Relaxed crystal structures

BeTiN2 (Pna21), relaxed in r2SCAN+rVV10:
{"group": "Pna2_1", "cell": {"a": 5.434, "b": 6.198, "c": 4.563}, "sites": [["Be", "4a", 0.0766, 0.6242, 0], ["Ti", "4a", 0.0972, 0.1261, -0.0233], ["N", "4a", 0.0931, 0.1328, 0.4059], ["N", "4a", 0.0636, 0.6116, 0.3767]]}

BeGa2GeN4 (Pmn21), relaxed in r2SCAN+rVV10:
{"group": "Pmn2_1", "cell": {"a": 6.139, "b": 5.336, "c": 5.011}, "sites": [["Ga", "4b", 0.25, 0.3299, 0], ["Be", "2a", 0, 0.8367, 0.0019], ["Ge", "2a", 0, 0.1593, 0.5008], ["N", "4b", 0.2564, 0.321, 0.3891], ["N", "2a", 0, 0.8404, 0.3547], ["N", "2a", 0, 0.1464, 0.8735]]}

BeSnN2 (Pna21), relaxed in r2SCAN:
{"group": "Pna2_1", "cell": {"a": 5.507, "b": 6.243, "c": 5.106}, "sites": [["Be", "4a", 0.0747, 0.6243, 0], ["Sn", "4a", 0.1034, 0.1224, -0.0031], ["N", "4a", 0.1029, 0.147, 0.4039], ["N", "4a", 0.053, 0.6015, 0.3469]]}

BN (P63mc), relaxed in r2SCAN+rVV10:
{"group": "P6_3mc", "cell": {"a": 2.542, "c": 4.206}, "sites": [["B", "2b", "1/3", "2/3", 0], ["N", "2b", "1/3", "2/3", 0.3746]]}

BeGeN2 (P3m1), relaxed in r2SCAN+rVV10:
{"group": "P3m1", "cell": {"a": 2.891, "c": 4.69}, "sites": [["Be", "1a", 0, 0, 0], ["Ge", "1b", "1/3", "2/3", 0.4521], ["N", "1a", 0, 0, 0.6465], ["N", "1c", "2/3", "1/3", 0.1631]]}

BeGeN2 (R3m), relaxed in r2SCAN+rVV10:
{"group": "R3m", "cell": {"a": 2.988, "c": 14.494}, "sites": [["Be", "3a", 0, 0, 0], ["Ge", "3a", 0, 0, 0.4896], ["N", "3a", 0, 0, 0.3659], ["N", "3a", 0, 0, 0.8757]]}
